Relaxed structures: CaCo2P2

The amount of As in CaCo2P2 was varied, by putting it in place of one P atom in cells of 45 and 15 atoms. In each cell the atoms and the lattice relaxed.

CaCo2P2 (P3221), relaxed in HSE06 (our DFT code):
{"group": "P3_221", "cell": {"a": 6.282, "c": 6.518}, "sites": [["Ca", "3a", 0, 0.4038, "1/3"], ["Co", "3a", 0, 0.8731, "1/3"], ["Co", "3b", 0, 0.4718, "5/6"], ["P", "6c", 0.1142, 0.7761, 0.0377]]}

CaCo2P2 (P3221), relaxed in LDA (VASP):
{"group": "P3_221", "cell": {"a": 6.239, "c": 6.421}, "sites": [["Ca", "3a", 0, 0.4024, "1/3"], ["Co", "3a", 0, 0.8723, "1/3"], ["Co", "3b", 0, 0.4677, "5/6"], ["P", "6c", 0.1099, 0.7717, 0.0377]]}

CaCo2P2 (P3221), relaxed in PBE0 (our DFT code):
{"group": "P3_221", "cell": {"a": 6.279, "c": 6.513}, "sites": [["Ca", "3a", 0, 0.4046, "1/3"], ["Co", "3a", 0, 0.8737, "1/3"], ["Co", "3b", 0, 0.4714, "5/6"], ["P", "6c", 0.1139, 0.7761, 0.0374]]}

As substituting for P in CaCo2P2 (P3221), 5.56% As, relaxed in HSE06 (our DFT code):
45
Lattice="3.1476 5.4496 -6.5297 3.1536 -5.4647 -6.5396 -6.2913 -0.0024 -6.5297" pbc="T T T"
Co 0.407 -0.704 -17.42
Co -1.471 -2.593 -16.322
P 0.356 -1.853 -15.491
Co -0.79 -0.014 -15.24
Ca 2.545 0 -15.245
P 0.352 1.831 -15.003
Co -1.469 2.569 -14.152
P -1.745 0.626 -13.31
P 4.532 0.58 -13.317
Co -2.742 -4.784 -13.075
Ca -1.272 -2.207 -13.068
Co 0.416 0.686 -13.07
P 1.431 -1.229 -12.82
P -1.718 4.226 -12.812
Co 2.98 -0.018 -11.975
Co -3.268 0.049 -11.947
P -1.725 -4.239 -11.147
P 1.439 1.216 -11.143
Ca 1.886 -3.266 -10.896
Co 0.413 -0.696 -10.891
Ca -1.253 2.208 -10.88
P 4.53 -0.653 -10.639
P -1.741 -0.613 -10.631
Co -1.492 -2.576 -9.813
Co 1.664 2.874 -9.797
P 0.348 -1.869 -8.98
P 3.49 3.596 -8.947
Ca -3.74 -0.019 -8.713
Co -0.779 -0.009 -8.7
Ca 2.548 0.012 -8.734
P 3.515 -3.655 -8.483
P 0.343 1.849 -8.458
Co 1.668 -2.975 -7.703
Co -1.485 2.577 -7.617
P -1.775 0.632 -6.778
Ca -1.31 -2.195 -6.542
Co 0.38 0.739 -6.521
Ca 1.886 3.241 -6.52
As 1.448 -1.261 -6.3
Co -3.328 0.005 -5.442
P 1.419 1.22 -4.591
Ca 1.854 -3.302 -4.331
Co 0.375 -0.684 -4.321
P -1.784 -0.626 -4.1
Co -0.805 -0.019 -2.173

As substituting for P in CaCo2P2 (P3221), 5.56% As, relaxed in PBEsol (our DFT code):
45
Lattice="3.1483 5.4516 -6.4816 3.1543 -5.4642 -6.4893 -6.2897 -0.0011 -6.4791" pbc="T T T"
Co 0.411 -0.704 -17.288
Co -1.456 -2.571 -16.197
P 0.384 -1.85 -15.372
Co -0.792 -0.012 -15.124
Ca 2.538 0.004 -15.129
P 0.378 1.833 -14.889
Co -1.455 2.554 -14.044
P -1.757 0.608 -13.21
P 4.521 0.559 -13.213
Co -2.737 -4.778 -12.972
Ca -1.266 -2.195 -12.967
Co 0.418 0.691 -12.971
P 1.419 -1.248 -12.724
P -1.726 4.208 -12.715
Co 2.958 -0.016 -11.883
Co -3.292 0.054 -11.856
P -1.736 -4.215 -11.059
P 1.428 1.241 -11.059
Ca 1.891 -3.272 -10.814
Co 0.416 -0.696 -10.808
Ca -1.247 2.201 -10.797
P 4.518 -0.631 -10.559
P -1.752 -0.589 -10.55
Co -1.481 -2.554 -9.737
Co 1.676 2.896 -9.725
P 0.375 -1.869 -8.913
P 3.516 3.598 -8.88
Ca 2.538 0.016 -8.666
Ca -3.746 -0.018 -8.645
Co -0.78 -0.008 -8.633
P 3.542 -3.654 -8.418
P 0.371 1.852 -8.394
Co 1.678 -2.997 -7.65
Co -1.471 2.56 -7.559
P -1.784 0.612 -6.726
Ca -1.306 -2.184 -6.492
Co 0.385 0.743 -6.471
Ca 1.895 3.248 -6.47
As 1.439 -1.284 -6.254
Co -3.349 0.008 -5.401
P 1.407 1.24 -4.556
Ca 1.858 -3.31 -4.298
Co 0.377 -0.684 -4.289
P -1.796 -0.604 -4.071
Co -0.808 -0.02 -2.155

As substituting for P in CaCo2P2 (P3221), 5.56% As, relaxed in r2SCAN (our DFT code):
45
Lattice="3.1634 5.4769 -6.5478 3.1707 -5.4906 -6.5558 -6.3243 -0.0005 -6.5469" pbc="T T T"
Co 0.408 -0.704 -17.466
Co -1.477 -2.604 -16.366
P 0.368 -1.867 -15.544
Co -0.793 -0.013 -15.28
Ca 2.539 0.004 -15.285
P 0.361 1.85 -15.028
Co -1.479 2.587 -14.19
P -1.764 0.628 -13.361
P 4.545 0.578 -13.363
Co -2.756 -4.805 -13.107
Ca -1.268 -2.198 -13.101
Co 0.416 0.69 -13.104
P 1.439 -1.243 -12.84
P -1.726 4.239 -12.833
Co 2.996 -0.017 -12.005
Co -3.283 0.052 -11.98
P -1.733 -4.245 -11.187
P 1.448 1.235 -11.186
Ca 1.907 -3.296 -10.925
Co 0.414 -0.696 -10.919
Ca -1.249 2.205 -10.909
P 4.542 -0.651 -10.653
P -1.761 -0.609 -10.646
Co -1.501 -2.586 -9.836
Co 1.671 2.889 -9.824
P 0.36 -1.884 -9.017
P 3.515 3.608 -8.984
Ca 2.541 0.014 -8.754
Ca -3.778 -0.017 -8.736
Co -0.783 -0.009 -8.724
P 3.545 -3.663 -8.491
P 0.354 1.866 -8.468
Co 1.676 -2.991 -7.727
Co -1.492 2.592 -7.636
P -1.795 0.631 -6.81
Ca -1.305 -2.187 -6.558
Co 0.38 0.741 -6.54
Ca 1.906 3.271 -6.537
As 1.46 -1.281 -6.303
Co -3.345 0.008 -5.456
P 1.428 1.234 -4.619
Ca 1.875 -3.333 -4.343
Co 0.372 -0.685 -4.332
P -1.806 -0.624 -4.098
Co -0.808 -0.017 -2.178

As substituting for P in CaCo2P2 (P3221), 5.56% As, relaxed in r2SCAN+rVV10 (our DFT code):
45
Lattice="3.1554 5.4633 -6.5303 3.1592 -5.4767 -6.5398 -6.3021 -0.0034 -6.5289" pbc="T T T"
Co 0.411 -0.705 -17.421
Co -1.469 -2.595 -16.323
P 0.372 -1.864 -15.502
Co -0.79 -0.014 -15.24
Ca 2.536 0.001 -15.245
P 0.368 1.844 -14.992
Co -1.467 2.571 -14.152
P -1.76 0.621 -13.321
P 4.529 0.573 -13.326
Co -2.745 -4.794 -13.073
Ca -1.266 -2.197 -13.067
Co 0.418 0.688 -13.07
P 1.434 -1.247 -12.81
P -1.718 4.221 -12.802
Co 2.98 -0.018 -11.975
Co -3.279 0.049 -11.947
P -1.728 -4.232 -11.156
P 1.444 1.236 -11.153
Ca 1.896 -3.287 -10.897
Co 0.416 -0.696 -10.89
Ca -1.246 2.199 -10.88
P -1.756 -0.606 -10.619
P 4.526 -0.646 -10.629
Co -1.492 -2.577 -9.812
Co 1.671 2.886 -9.798
P 0.364 -1.88 -8.991
P 3.511 3.599 -8.958
Ca -3.761 -0.021 -8.712
Co -0.779 -0.008 -8.7
Ca 2.536 0.012 -8.731
P 3.537 -3.654 -8.472
P 0.36 1.862 -8.448
Co 1.674 -2.988 -7.706
Co -1.483 2.578 -7.616
P -1.79 0.625 -6.789
Ca -1.302 -2.185 -6.542
Co 0.382 0.74 -6.522
Ca 1.9 3.261 -6.52
As 1.453 -1.282 -6.289
Co -3.34 0.005 -5.442
P 1.423 1.236 -4.603
Ca 1.865 -3.323 -4.333
Co 0.375 -0.683 -4.321
P -1.801 -0.62 -4.091
Co -0.806 -0.018 -2.172

As substituting for P in CaCo2P2 (P3221), 5.56% As, relaxed in PBE0 (our DFT code):
45
Lattice="3.1442 5.4441 -6.5276 3.149 -5.4599 -6.5385 -6.2825 -0.0037 -6.5278" pbc="T T T"
Co 0.407 -0.705 -17.416
Co -1.467 -2.59 -16.318
P 0.358 -1.851 -15.486
Co -0.789 -0.015 -15.236
Ca 2.543 -0.001 -15.241
P 0.352 1.827 -15
Co -1.465 2.562 -14.147
P -1.742 0.621 -13.305
P 4.526 0.577 -13.312
Co -2.737 -4.781 -13.073
Ca -1.27 -2.208 -13.065
Co 0.416 0.684 -13.067
P 1.429 -1.229 -12.818
P -1.715 4.219 -12.809
Co 2.974 -0.019 -11.971
Co -3.268 0.047 -11.943
P -1.725 -4.235 -11.144
P 1.436 1.215 -11.139
Ca 1.881 -3.263 -10.893
Co 0.413 -0.696 -10.889
Ca -1.252 2.205 -10.877
P 4.524 -0.652 -10.638
P -1.738 -0.613 -10.629
Co -1.49 -2.573 -9.811
Co 1.664 2.873 -9.794
P 0.349 -1.867 -8.978
P 3.488 3.593 -8.943
Ca -3.733 -0.02 -8.71
Co -0.777 -0.01 -8.697
Ca 2.545 0.011 -8.732
P 3.511 -3.651 -8.483
P 0.344 1.847 -8.457
Co 1.667 -2.974 -7.701
Co -1.48 2.572 -7.613
P -1.772 0.629 -6.776
Ca -1.309 -2.195 -6.541
Co 0.382 0.737 -6.519
Ca 1.883 3.237 -6.518
As 1.444 -1.262 -6.3
Co -3.325 0.003 -5.441
P 1.416 1.22 -4.588
Ca 1.85 -3.299 -4.33
Co 0.376 -0.683 -4.32
P -1.781 -0.625 -4.1
Co -0.803 -0.018 -2.172

As substituting for P in CaCo2P2 (P3221), 16.7% As, relaxed in HSE06 (our DFT code):
15
Lattice="6.3226 -0.0144 -0.008 -3.1738 5.4923 0.0173 -0.0081 0.0157 6.565" pbc="T T T"
Co 0.382 0.743 0.001
Ca 1.831 3.281 0.008
As -1.723 4.236 0.253
Co 3.033 0.055 1.123
P 1.421 1.241 1.935
Ca 5.034 2.179 2.217
Co 3.525 4.809 2.232
P 1.371 4.863 2.469
Co 1.648 2.905 3.289
P 3.489 3.616 4.123
Ca 2.553 0.031 4.348
Co 2.35 5.469 4.405
P 0.348 1.842 4.613
Co 4.826 2.52 5.393
P 4.546 0.629 6.311

As substituting for P in CaCo2P2 (P3221), 16.7% As, relaxed in PBEsol (our DFT code):
15
Lattice="6.3157 -0.014 -0.0108 -3.17 5.4973 0.0171 -0.0111 0.0139 6.5141" pbc="T T T"
Co 0.387 0.747 0.005
Ca 1.832 3.294 0.008
As -1.73 4.215 0.248
Co 3.001 0.059 1.113
P 1.405 1.264 1.92
Ca 5.028 2.169 2.196
Co 3.524 4.815 2.211
P 1.356 4.887 2.448
Co 1.654 2.927 3.261
P 3.511 3.618 4.086
Ca 2.54 0.032 4.316
Co 2.344 5.471 4.37
P 0.372 1.841 4.577
Co 4.829 2.501 5.344
P 4.527 0.605 6.261

As substituting for P in CaCo2P2 (P3221), 16.7% As, relaxed in r2SCAN (our DFT code):
15
Lattice="6.3518 -0.0073 -0.0118 -3.1821 5.5187 0.0188 -0.0121 0.0153 6.5807" pbc="T T T"
Co 0.384 0.748 0.002
Ca 1.856 3.317 0.009
As -1.722 4.243 0.267
Co 3.046 0.059 1.122
P 1.428 1.26 1.925
Ca 5.065 2.177 2.217
Co 3.544 4.844 2.236
P 1.372 4.896 2.488
Co 1.655 2.921 3.295
P 3.516 3.634 4.116
Ca 2.543 0.029 4.36
Co 2.366 5.506 4.414
P 0.36 1.861 4.637
Co 4.848 2.538 5.401
P 4.552 0.631 6.311

As substituting for P in CaCo2P2 (P3221), 16.7% As, relaxed in LDA (VASP):
15
Lattice="6.2683 -0.0114 -0.012 -3.144 5.4576 0.0169 -0.0123 0.013 6.4644" pbc="T T T"
Co 0.386 0.743 0.005
Ca 1.82 3.271 0.006
As -1.716 4.182 0.247
Co 2.974 0.059 1.104
P 1.394 1.259 1.905
Ca 4.988 2.154 2.177
Co 3.501 4.783 2.192
P 1.346 4.855 2.429
Co 1.643 2.908 3.235
P 3.488 3.595 4.052
Ca 2.52 0.029 4.283
Co 2.326 5.435 4.335
P 0.373 1.828 4.542
Co 4.793 2.483 5.303
P 4.489 0.6 6.212

As substituting for P in CaCo2P2 (P3221), 16.7% As, relaxed in r2SCAN+rVV10 (our DFT code):
15
Lattice="6.3317 -0.0101 -0.0112 -3.1746 5.5041 0.0179 -0.0115 0.0145 6.563" pbc="T T T"
Co 0.384 0.745 0.002
Ca 1.847 3.304 0.008
As -1.721 4.227 0.263
Co 3.028 0.058 1.12
P 1.422 1.26 1.923
Ca 5.047 2.172 2.211
Co 3.532 4.827 2.229
P 1.362 4.884 2.477
Co 1.652 2.918 3.286
P 3.509 3.621 4.108
Ca 2.538 0.029 4.35
Co 2.355 5.486 4.401
P 0.363 1.855 4.622
Co 4.835 2.523 5.387
P 4.536 0.623 6.297

As substituting for P in CaCo2P2 (P3221), 16.7% As, relaxed in PBE0 (our DFT code):
15
Lattice="6.3169 -0.0162 -0.0073 -3.1724 5.49 0.0173 -0.0074 0.0161 6.5599" pbc="T T T"
Co 0.381 0.737 0.001
Ca 1.823 3.276 0.008
As -1.726 4.233 0.25
Co 3.027 0.054 1.123
P 1.416 1.241 1.935
Ca 5.026 2.18 2.216
Co 3.519 4.809 2.231
P 1.371 4.863 2.466
Co 1.647 2.907 3.286
P 3.487 3.615 4.123
Ca 2.557 0.033 4.345
Co 2.353 5.464 4.403
P 0.348 1.838 4.608
Co 4.823 2.516 5.39
P 4.545 0.625 6.309
